Relaxed surfaces of VCuZn2Ni12 (P4/mmm)

Miller indices refer to the conventional cell with roughly a = 7.0 Å, c = 3.5 Å. A slab's termination, or an adsorbate's site, needn't be the most stable one. Unless it was free, the lattice is the bulk crystal's, which may come from another functional.

A (221) slab (6 Cu, 72 Ni, 6 V and 12 Zn atoms, net moment 27.1 μB), relaxed in r2SCAN:
96
Lattice="9.9444 0 0 4.9632 8.6172 0 0 0 24.7394" pbc="T T F"
Zn 9.944 2.876 7.161
Zn 7.455 7.181 7.161
Ni 6.213 0.717 7.347
Ni 8.697 0.709 7.332
Cu 4.973 2.875 7.259
Ni 7.439 2.865 7.35
Ni 3.722 5.026 7.347
Ni 6.196 5.016 7.35
Ni 8.704 5.032 7.317
Ni 11.181 5.047 7.321
Ni 4.955 7.183 7.332
Ni 9.954 7.169 7.321
Ni 1.236 0.714 7.357
Ni 3.745 0.73 7.367
Ni 2.502 2.881 7.367
V 12.422 7.181 7.4
Ni 4.961 1.457 9.326
Ni 9.966 1.454 9.321
Ni 3.739 3.572 9.326
Ni 6.212 3.591 9.327
Ni 8.714 3.608 9.311
Ni 11.176 3.586 9.313
Ni 7.475 5.75 9.311
V 9.95 5.751 9.293
Ni 12.413 5.752 9.316
Ni 6.234 7.91 9.321
Ni 8.685 7.895 9.313
Ni 11.179 7.885 9.316
Ni 13.671 7.902 9.323
Cu 2.488 1.438 9.351
Zn 7.465 1.432 9.355
Zn 4.967 5.754 9.355
Cu 0.016 0.009 11.343
Ni 8.709 2.171 11.346
V 7.461 4.313 11.342
Ni 9.932 4.325 11.324
Ni 8.705 6.448 11.324
Ni 6.228 6.463 11.346
Ni 2.486 0.008 11.351
Zn 4.975 0.008 11.358
Ni 1.247 2.15 11.351
Ni 3.74 2.162 11.378
Ni 6.22 2.18 11.374
Zn 2.49 4.308 11.358
Ni 4.994 4.301 11.374
Ni 11.184 6.465 11.351
Ni 13.672 6.483 11.376
Ni 12.442 8.612 11.376
Ni 1.26 0.728 13.388
Ni 3.739 0.745 13.415
Ni 6.216 0.73 13.393
Ni 8.716 0.71 13.363
Ni 2.512 2.868 13.415
V 4.982 2.88 13.397
Ni 7.45 2.892 13.365
Zn 9.954 2.886 13.382
Ni 3.735 5.022 13.393
Ni 6.224 5.013 13.365
Ni 8.704 5.031 13.362
Ni 11.197 5.043 13.389
Ni 4.966 7.199 13.363
Zn 7.469 7.186 13.382
Ni 9.958 7.185 13.389
Cu 12.428 7.184 13.396
V 2.494 1.442 15.446
Ni 4.969 1.443 15.428
Zn 7.477 1.439 15.384
Ni 9.976 1.441 15.423
Ni 3.73 3.585 15.428
Ni 6.232 3.602 15.413
Ni 8.705 3.621 15.413
Ni 11.212 3.608 15.427
Ni 7.483 5.736 15.413
Ni 12.422 5.739 15.419
Zn 4.979 5.761 15.384
Cu 9.956 5.755 15.388
Ni 6.228 7.925 15.423
Ni 8.722 7.915 15.427
Ni 11.173 7.9 15.419
Ni 13.681 7.908 15.416
V 0.022 0.013 17.34
Ni 2.49 0.024 17.419
Ni 7.489 0.01 17.407
Ni 1.263 2.146 17.419
Ni 3.74 2.162 17.423
Ni 6.248 2.177 17.39
Ni 8.722 2.167 17.393
Ni 5.005 4.328 17.39
Ni 9.942 4.312 17.372
Ni 3.747 6.485 17.407
Ni 6.231 6.476 17.393
Ni 8.699 6.463 17.372
Ni 11.208 6.479 17.382
Cu 7.471 4.318 17.48
Zn 4.989 0.012 17.578
Zn 2.5 4.317 17.578

A (100) slab (2 Cu, 24 Ni, 2 V and 4 Zn atoms, net moment 8.6 μB), relaxed in r2SCAN with the first 16 atoms held:
32
Lattice="3.5127 0 0 0 7.0381 0 0 0 26.8935" pbc="T T F"
Ni 1.756 0 10.793
Ni 0 1.756 10.812
Ni 1.756 3.519 10.833
Ni 0 5.282 10.812
Zn 0 0 12.575
Ni 1.756 1.776 12.575
Cu 0 3.519 12.575
Ni 1.756 5.262 12.575
Ni 0 1.756 14.339
Ni 1.756 3.519 14.318
Ni 0 5.282 14.339
Ni 1.756 0 14.358
V 0 0 16.094
Ni 1.756 1.736 16.094
Zn 0 3.519 16.094
Ni 1.756 5.302 16.094
Ni 1.756 0 7.35
Ni 0 1.769 7.373
Ni 1.756 3.519 7.388
Ni 0 5.269 7.373
V 0 0 9.007
Ni 1.756 1.744 9.044
Ni 1.756 5.294 9.044
Zn 0 3.519 9.091
Ni 1.756 0 17.849
Ni 0 1.748 17.862
Ni 1.756 3.519 17.875
Ni 0 5.29 17.862
Ni 1.756 1.764 19.501
Ni 1.756 5.274 19.501
Cu 0 3.519 19.625
Zn 0 0 19.704

A (110) slab (3 Cu, 36 Ni, 3 V and 6 Zn atoms, net moment 14.1 μB), relaxed in r2SCAN with the first 16 atoms held:
48
Lattice="3.5127 0 0 0 9.9533 0 0 0 28.2393" pbc="T T F"
Ni 0 0 12.267
Zn 0 2.488 12.262
Ni 0 4.977 12.257
Zn 0 7.465 12.262
Ni 1.756 1.228 13.523
Ni 1.756 3.744 13.518
Ni 1.756 6.209 13.518
Ni 1.756 8.726 13.523
V 0 0 14.75
Ni 0 2.483 14.75
Cu 0 4.977 14.75
Ni 0 7.47 14.75
Ni 1.756 1.228 15.978
Ni 1.756 3.744 15.983
Ni 1.756 6.209 15.983
Ni 1.756 8.726 15.978
Zn 0 2.476 7.273
Zn 0 7.477 7.273
Ni 0 0 7.395
Ni 0 4.977 7.415
Ni 1.756 1.24 8.522
Ni 1.756 3.725 8.519
Ni 1.756 6.228 8.519
Ni 1.756 8.714 8.522
Cu 0 0 9.8
Ni 0 2.504 9.773
V 0 4.977 9.77
Ni 0 7.449 9.773
Ni 1.756 1.237 11.007
Ni 1.756 3.75 10.999
Ni 1.756 6.203 10.999
Ni 1.756 8.717 11.007
Ni 0 0 17.241
Zn 0 2.488 17.236
Ni 0 4.977 17.244
Zn 0 7.465 17.236
Ni 1.756 1.235 18.491
Ni 1.756 3.75 18.488
Ni 1.756 6.204 18.488
Ni 1.756 8.719 18.491
V 0 4.977 19.72
Cu 0 0 19.775
Ni 0 2.493 19.751
Ni 0 7.46 19.751
Ni 1.756 1.28 20.827
Ni 1.756 8.673 20.827
Ni 1.756 3.764 20.879
Ni 1.756 6.189 20.879

A (001) slab (3 Cu, 36 Ni, 3 V and 6 Zn atoms, net moment 12.9 μB), relaxed in r2SCAN with the first 16 atoms held:
48
Lattice="7.0381 0 0 0 7.0381 0 0 0 23.3417" pbc="T T F"
V 0 0 10.793
Zn 3.519 0 10.793
Ni 1.756 1.756 10.793
Ni 5.282 1.756 10.793
Zn 0 3.519 10.793
Cu 3.519 3.519 10.793
Ni 1.756 5.282 10.793
Ni 5.282 5.282 10.793
Ni 1.736 0 12.549
Ni 5.302 0 12.549
Ni 0 1.736 12.549
Ni 3.519 1.776 12.549
Ni 1.776 3.519 12.549
Ni 5.262 3.519 12.549
Ni 0 5.302 12.549
Ni 3.519 5.262 12.549
Zn 3.519 0 7.195
Zn 0 3.519 7.195
Cu 3.519 3.519 7.252
V 0 0 7.378
Ni 1.734 1.734 7.378
Ni 5.304 1.734 7.378
Ni 1.734 5.304 7.378
Ni 5.304 5.304 7.378
Ni 1.751 0 9.036
Ni 5.288 0 9.036
Ni 0 1.751 9.036
Ni 3.519 1.781 9.016
Ni 1.781 3.519 9.016
Ni 5.257 3.519 9.016
Ni 0 5.288 9.036
Ni 3.519 5.257 9.016
V 0 0 14.335
Zn 3.519 0 14.29
Ni 1.759 1.759 14.332
Ni 5.279 1.759 14.332
Zn 0 3.519 14.29
Cu 3.519 3.519 14.292
Ni 1.759 5.279 14.332
Ni 5.279 5.279 14.332
Ni 1.761 0 16.019
Ni 5.277 0 16.019
Ni 0 1.761 16.019
Ni 3.519 1.776 16
Ni 1.776 3.519 16
Ni 5.262 3.519 16
Ni 0 5.277 16.019
Ni 3.519 5.262 16

A (221) slab (4 Cu, 48 Ni, 4 V and 8 Zn atoms, net moment 15.7 μB), relaxed in RPBE:
64
Lattice="10.165 0 0 5.0633 8.8142 0 0 0 20.8281" pbc="T T F"
Cu 5.092 2.947 7.249
Zn 10.163 2.947 7.153
Zn 7.618 7.345 7.153
Ni 6.364 0.719 7.346
Ni 8.888 0.711 7.334
Ni 3.793 5.16 7.346
Ni 8.905 5.154 7.35
Ni 11.434 5.183 7.331
Ni 10.19 7.333 7.331
Ni 5.044 7.353 7.334
Ni 1.261 0.73 7.374
Ni 3.835 0.743 7.382
Ni 7.614 2.939 7.362
Ni 2.555 2.956 7.382
Ni 6.341 5.138 7.362
V 12.694 7.347 7.451
V 10.167 5.885 9.343
Cu 2.543 1.472 9.405
Ni 5.084 1.5 9.362
Zn 7.643 1.465 9.399
Ni 10.187 1.499 9.372
Ni 3.833 3.661 9.362
Ni 6.362 3.683 9.385
Ni 8.906 3.704 9.394
Ni 11.416 3.681 9.371
Zn 5.077 5.898 9.399
Ni 7.648 5.878 9.394
Ni 12.678 5.893 9.37
Ni 6.374 8.086 9.372
Ni 8.879 8.065 9.371
Ni 11.425 8.057 9.37
Ni 13.963 8.082 9.374
Cu 0.027 0.016 11.423
Zn 5.092 0.023 11.429
Zn 2.556 4.404 11.429
Ni 10.15 4.424 11.434
Ni 8.892 6.598 11.434
Ni 11.436 6.619 11.443
Ni 3.835 2.22 11.454
Ni 6.373 2.244 11.458
Ni 8.92 2.236 11.457
Ni 11.424 2.215 11.456
Ni 5.121 4.408 11.458
V 7.631 4.417 11.485
Ni 6.382 6.62 11.457
Ni 13.965 6.641 11.466
Ni 7.611 8.803 11.456
Ni 12.715 8.802 11.466
Ni 8.9 0.744 13.446
V 5.104 2.954 13.377
Ni 5.079 7.346 13.446
Ni 1.309 0.758 13.454
Ni 3.847 0.777 13.494
Ni 6.371 0.769 13.482
Ni 2.589 2.949 13.494
Ni 7.609 2.969 13.497
Ni 3.84 5.141 13.482
Ni 6.364 5.119 13.497
Ni 8.893 5.147 13.479
Ni 11.458 5.164 13.466
Ni 10.185 7.363 13.466
Cu 12.706 7.355 13.579
Zn 10.181 2.957 13.675
Zn 7.635 7.355 13.675

A (221) slab with N added as an adsorbate (4 Cu, 1 N, 48 Ni, 4 V and 8 Zn atoms, net moment 16.2 μB), relaxed in RPBE with the first 32 atoms held:
65
Lattice="10.165 0 0 5.0633 8.8142 0 0 0 20.8281" pbc="T T F"
Zn 10.163 2.947 5.903
Zn 7.618 7.345 5.903
Cu 5.092 2.947 5.999
Ni 1.261 0.73 6.124
Ni 3.835 0.743 6.132
Ni 6.364 0.719 6.096
Ni 8.888 0.711 6.084
Ni 7.614 2.939 6.112
Ni 2.555 2.956 6.132
Ni 6.341 5.138 6.112
Ni 3.793 5.16 6.096
Ni 8.905 5.154 6.1
Ni 11.434 5.183 6.081
Ni 10.19 7.333 6.081
Ni 5.044 7.353 6.084
V 12.694 7.347 6.201
Ni 5.084 1.5 8.112
Zn 7.643 1.465 8.149
Ni 10.187 1.499 8.122
Ni 3.833 3.661 8.112
Ni 6.362 3.683 8.135
Ni 8.906 3.704 8.144
Ni 11.416 3.681 8.121
Zn 5.077 5.898 8.149
Ni 7.648 5.878 8.144
V 10.167 5.885 8.093
Ni 12.678 5.893 8.12
Ni 6.374 8.086 8.122
Ni 8.879 8.065 8.121
Ni 11.425 8.057 8.12
Ni 13.963 8.082 8.124
Cu 2.543 1.472 8.155
Cu 0.026 0.015 10.156
Zn 5.08 0.03 10.192
Ni 3.843 2.225 10.198
Ni 6.376 2.235 10.204
Ni 8.926 2.234 10.198
Ni 11.435 2.213 10.223
Zn 2.556 4.39 10.192
Ni 5.114 4.415 10.204
V 7.627 4.414 10.237
Ni 10.154 4.423 10.184
Ni 6.384 6.627 10.198
Ni 8.893 6.601 10.184
Ni 11.437 6.62 10.188
Ni 13.962 6.641 10.208
Ni 7.615 8.813 10.223
Ni 12.713 8.799 10.208
Ni 1.242 0.719 12.202
Ni 6.416 0.743 12.21
Ni 8.898 0.741 12.184
V 5.197 3.008 12.224
Ni 7.651 2.977 12.245
Ni 3.84 5.193 12.21
Ni 6.393 5.151 12.245
Ni 8.905 5.154 12.232
Ni 11.448 5.17 12.208
Ni 5.075 7.346 12.184
Ni 10.186 7.351 12.208
Ni 3.821 0.708 12.334
Ni 2.518 2.961 12.334
Cu 12.704 7.353 12.328
Zn 10.177 2.957 12.425
Zn 7.633 7.351 12.425
N 3.933 2.277 13.243

A (221) slab with N added as an adsorbate (4 Cu, 1 N, 48 Ni, 4 V and 8 Zn atoms, net moment 16.6 μB), relaxed in RPBE with the first 32 atoms held:
65
Lattice="10.165 0 0 5.0633 8.8142 0 0 0 20.8281" pbc="T T F"
Zn 10.163 2.947 5.903
Zn 7.618 7.345 5.903
Cu 5.092 2.947 5.999
Ni 1.261 0.73 6.124
Ni 3.835 0.743 6.132
Ni 6.364 0.719 6.096
Ni 8.888 0.711 6.084
Ni 7.614 2.939 6.112
Ni 2.555 2.956 6.132
Ni 6.341 5.138 6.112
Ni 3.793 5.16 6.096
Ni 8.905 5.154 6.1
Ni 11.434 5.183 6.081
Ni 10.19 7.333 6.081
Ni 5.044 7.353 6.084
V 12.694 7.347 6.201
Ni 5.084 1.5 8.112
Zn 7.643 1.465 8.149
Ni 10.187 1.499 8.122
Ni 3.833 3.661 8.112
Ni 6.362 3.683 8.135
Ni 8.906 3.704 8.144
Ni 11.416 3.681 8.121
Zn 5.077 5.898 8.149
Ni 7.648 5.878 8.144
V 10.167 5.885 8.093
Ni 12.678 5.893 8.12
Ni 6.374 8.086 8.122
Ni 8.879 8.065 8.121
Ni 11.425 8.057 8.12
Ni 13.963 8.082 8.124
Cu 2.543 1.472 8.155
Cu 0.029 0.015 10.167
Zn 5.096 0.024 10.17
Ni 1.274 2.219 10.22
Ni 3.844 2.221 10.212
Ni 6.394 2.231 10.176
Ni 8.93 2.235 10.201
Zn 2.562 4.399 10.225
Ni 5.119 4.403 10.214
V 7.622 4.411 10.224
Ni 10.152 4.422 10.179
Ni 6.38 6.621 10.201
Ni 8.892 6.598 10.183
Ni 11.44 6.619 10.187
Ni 13.968 6.626 10.23
Ni 7.612 8.803 10.2
Ni 12.719 8.798 10.209
Ni 1.293 0.744 12.203
Ni 3.833 0.739 12.218
Ni 8.894 0.746 12.188
Ni 6.375 0.76 12.222
Ni 7.63 2.967 12.236
Ni 6.387 5.139 12.224
Ni 8.882 5.154 12.222
Ni 11.382 5.211 12.213
Ni 5.073 7.361 12.195
Ni 10.169 7.378 12.207
V 5.133 2.948 12.253
Cu 12.694 7.372 12.321
Ni 2.513 2.928 12.362
Zn 10.167 2.955 12.411
Ni 3.798 5.221 12.36
Zn 7.625 7.356 12.433
N 3.902 3.659 13.308
